Relaxed structures: amorphous La80Ti20 oxide

A learned potential made each cell by melting and quenching, and DFT then relaxed it at 0 K.

A cell of the glass, with its volume free (La30O59Ti7), relaxed in r2SCAN+rVV10:
96
Lattice="11.5432 0 0 0 11.5432 0 0 0 11.5432" pbc="T T T"
La 3.92 6.252 0.142
O 1.182 2.849 0.343
La 3.505 1.869 0.673
La 8.674 5.272 0.724
O 8.307 10.759 0.786
O 3.689 9.019 1.07
O 2.114 11.295 1.197
La 7.752 1.337 1.262
O 5.743 2.558 1.331
O 10.31 1.684 1.592
O 10.68 9.236 1.71
O 6.789 8.516 1.753
O 1.732 5.576 2.005
La 0.04 11.366 2.238
O 10.434 5.246 2.35
La 0.36 3.396 2.429
Ti 3.195 10.106 2.387
O 3.223 3.357 2.629
La 0.246 7.416 2.61
O 4.291 0.055 2.721
O 4.413 5.844 2.669
O 7.442 5.22 2.8
La 8.621 9.654 2.786
La 5.676 3.813 3.13
Ti 2.791 5.154 3.389
O 7.922 0.375 3.532
La 6.081 7.366 3.545
O 1.698 9.531 3.466
O 4.303 9.136 3.809
O 0.971 1.16 4.037
O 2.093 6.806 4.306
O 10.274 10.845 4.273
La 3.14 1.722 4.372
O 9.854 2.482 4.415
La 9.143 5.049 4.437
O 1.541 4.14 4.542
O 10.463 7.319 4.544
O 7.285 9.22 4.691
Ti 9.291 0.815 4.835
La 5.728 10.911 4.818
O 5.523 1.882 4.94
Ti 3.072 8.22 4.94
O 4.199 4.595 5.104
O 7.621 6.558 5.328
La 0.89 10.714 5.726
O 3.176 11.352 5.723
O 4.444 7.422 5.819
O 7.486 3.781 5.948
O 7.845 0.78 6.168
La 0.243 2.787 6.162
Ti 6.703 2.194 6.276
La 0.361 6.617 6.257
O 10.566 0.757 6.422
O 10.43 4.666 6.38
O 2.001 8.624 6.368
La 8.576 8.38 6.51
Ti 3.102 4.279 6.581
O 2.702 2.496 6.663
La 6.061 5.586 6.782
O 5.627 10.624 7.18
O 1.558 4.943 7.351
O 6.71 7.655 7.7
O 10.322 7.335 7.768
O 5.99 2.04 7.932
La 3.803 0.68 7.956
O 4.194 4.511 7.959
La 4.553 8.679 8.044
O 0.965 11.283 8.015
Ti 10.731 0.42 8.346
La 9.268 3.886 8.261
O 9.575 10.492 8.278
O 0.001 2.405 8.491
O 7.266 4.918 8.732
La 7.378 11.535 8.705
O 9.115 1.586 8.902
O 3.81 10.329 9.385
La 2.039 3.759 9.636
O 2.93 1.484 9.943
La 11.456 6.745 9.859
La 7.215 7.059 9.907
O 7.377 9.476 9.941
O 10.447 4.63 10.142
O 5.017 7.782 10.199
O 11.057 0.092 10.331
La 6.09 3.385 10.311
O 2.033 5.972 10.355
La 1.735 10.646 10.353
O 0.393 8.841 10.547
O 6.249 0.669 10.769
La 9.71 9.635 10.778
La 10.598 2.319 10.889
O 3.941 3.942 11.021
O 9.361 7.238 11.07
O 8.295 3.15 11.38
O 6.364 5.476 11.439
La 5.782 9.9 11.536

A cell of the glass, with its volume free (La30O59Ti7), relaxed in r2SCAN+rVV10:
96
Lattice="11.4109 0 0 0 11.4109 0 0 0 11.4109" pbc="T T T"
O 5.78 6.292 0.375
La 4.278 4.247 0.497
O 1.162 11.358 0.514
O 1.786 7.756 0.65
O 9.644 10.367 0.724
O 6.323 2.898 1.049
O 3.809 10.599 0.964
O 7.099 11.2 1
O 1.765 4.466 1.076
O 3.279 1.832 1.155
La 10.75 3.716 1.527
O 7.602 8.262 1.588
O 8.622 4.877 1.76
Ti 8.642 11.107 1.986
La 5.215 0.717 2.117
O 9.144 1.452 2.232
La 9.63 7.223 2.168
O 3.889 8.225 2.542
La 2.109 10.003 2.544
La 5.933 7.097 2.608
O 4.102 5.202 2.656
O 0.107 8.614 2.703
O 11.283 5.644 2.813
La 2.113 6.46 2.81
La 7.323 3.444 3.153
La 2.326 2.475 3.318
O 0.111 2.945 3.537
O 9.06 10.396 3.725
O 1.026 0.331 3.753
O 4.844 2.658 3.831
O 3.689 11.286 3.92
O 6.701 0.407 3.973
O 6.709 5.477 4.201
La 10.269 1.144 4.391
O 9.458 7.093 4.425
O 6.732 8.81 4.552
O 9.014 3.132 4.814
O 1.913 9.368 4.901
La 10.747 4.945 5.039
O 3.072 6.677 5.02
Ti 7.42 10.53 4.982
La 4.595 4.864 5.14
La 10.935 8.826 5.054
Ti 1.959 11.242 5.373
La 4.261 8.726 5.501
La 4.887 1.135 5.635
O 2.491 1.677 5.551
O 1.502 4.31 5.775
La 7.7 6.97 5.915
O 8.614 0.382 6.016
O 0.092 6.983 6.364
O 6.144 10.574 6.392
O 0.404 11.075 6.407
O 5.972 3.402 6.504
O 5.5 6.745 6.461
O 3.326 10.774 6.69
O 9.123 5.213 6.904
La 8.257 2.981 7.042
O 9.356 8.818 7.102
La 2.058 6.201 7.157
La 1.788 2.705 7.527
O 3.784 4.449 7.662
O 3.411 8.107 7.675
La 9.475 10.994 7.941
O 3.984 1.776 7.956
O 10.571 2.198 8.028
Ti 5.148 3.144 8.192
La 1.772 9.668 8.166
O 6.568 1.745 8.386
La 9.997 6.895 8.432
La 5.277 10.895 8.633
O 0.506 4.512 8.705
La 5.243 6.554 8.778
O 7.637 6.78 9.142
O 0.69 7.797 9.211
O 8.596 3.468 9.431
Ti 10.44 3.45 9.477
O 11.328 10.807 9.517
O 7.747 10.94 9.489
O 5.722 4.089 9.723
O 5.568 8.821 9.791
O 1.936 1.541 9.896
O 3.091 10.378 9.896
O 3.425 6.122 10.283
Ti 0.442 0.826 10.549
O 4.936 0.925 10.616
La 7.259 1.652 10.624
La 1.219 5.833 10.673
O 10.337 4.88 10.772
La 7.7 8.998 10.849
O 10.662 2.206 10.894
La 7.776 5.258 10.934
O 9.715 7.665 10.954
Ti 3.25 0.5 11.124
La 0.028 9.112 11.305
La 3.936 8.367 11.394

A cell of the glass, with its volume free (La30O59Ti7), relaxed in r2SCAN+rVV10:
96
Lattice="11.4731 0 0 0 11.4731 0 0 0 11.4731" pbc="T T T"
La 5.707 9.641 0.148
Ti 2.821 11.328 0.178
O 1.101 10.656 0.264
Ti 8.513 1.629 0.385
O 3.352 5.768 0.428
La 9.318 9.176 0.427
La 5.01 2.028 0.475
O 6.407 4.319 0.694
La 9.95 5.188 0.681
Ti 5.207 5.793 0.736
O 5.816 7.547 0.91
O 2.399 1.563 0.971
O 4.166 11.012 1.428
O 7.111 1.425 1.62
O 0.417 4.035 1.71
O 9.513 7.285 1.724
O 9.66 1.485 1.879
O 7.404 9.627 1.906
O 1.64 7.964 2.081
La 0.33 0.693 2.167
O 10.338 10.155 2.365
O 4.741 2.802 2.58
La 2.309 5.647 2.702
O 5.266 5.702 2.669
O 9.252 4.365 2.812
La 7.163 7.521 2.922
La 6.864 3.572 3.04
La 8.32 11.432 3.231
Ti 10.957 3.893 3.441
La 11.063 8.179 3.357
La 3.375 9.367 3.406
O 1.938 11.168 3.658
O 0.7 2.415 3.925
O 0.156 5.575 3.929
La 3.354 1.963 4.062
O 5.433 8.32 4.206
O 2.936 4.27 4.432
O 2.816 7.242 4.429
O 8.915 7.908 4.542
O 5.034 0.076 4.568
O 7.538 1.809 4.627
O 10.155 0.086 4.984
O 6.976 4.914 5.141
O 10.273 3.715 5.249
La 4.637 5.891 5.269
O 0.087 9.078 5.585
Ti 6.103 0.952 5.711
O 5.233 2.669 5.722
La 9.298 5.795 5.738
La 1.015 11.341 5.751
O 7.379 10.853 5.926
La 1.215 4.056 6.123
O 3.032 9.676 6.133
La 5.447 9.419 6.205
La 9.342 1.803 6.309
La 9.355 9.543 6.271
La 1.757 7.63 6.496
Ti 6.778 3.759 6.641
O 2.496 1.772 6.655
O 2.91 5.585 6.853
O 11.404 5.985 6.904
O 5.291 7.26 7.182
O 5.181 0.253 7.33
O 11.401 2.175 7.268
O 7.143 2.002 7.375
O 8.314 4.368 7.447
O 8.888 7.578 7.527
O 5.571 4.374 7.825
O 9.481 11.249 7.983
La 4.32 2.276 8.151
O 1.318 11.327 8.199
Ti 1.259 1.822 8.345
O 2.068 3.49 8.627
La 3.408 10.086 8.637
O 2.355 7.784 8.838
O 5.654 9.571 8.848
La 6.987 7.521 8.94
La 7.321 11.433 8.905
La 3.722 5.726 8.98
La 10.616 6.639 8.991
La 11.044 11.061 9.743
La 7.222 4.118 9.884
O 3.631 0.571 10.105
O 0.573 1.751 10.059
O 5.678 6.026 10.222
O 8.724 6.013 10.174
O 11.034 8.663 10.178
O 4.157 3.48 10.3
O 7.692 9.317 10.329
O 6.857 1.698 10.399
O 0.466 5.706 10.758
O 3.391 9.492 10.931
O 9.098 0.141 10.961
La 1.75 3.558 11.092
O 9.025 3.237 11.18
La 1.633 7.988 11.218
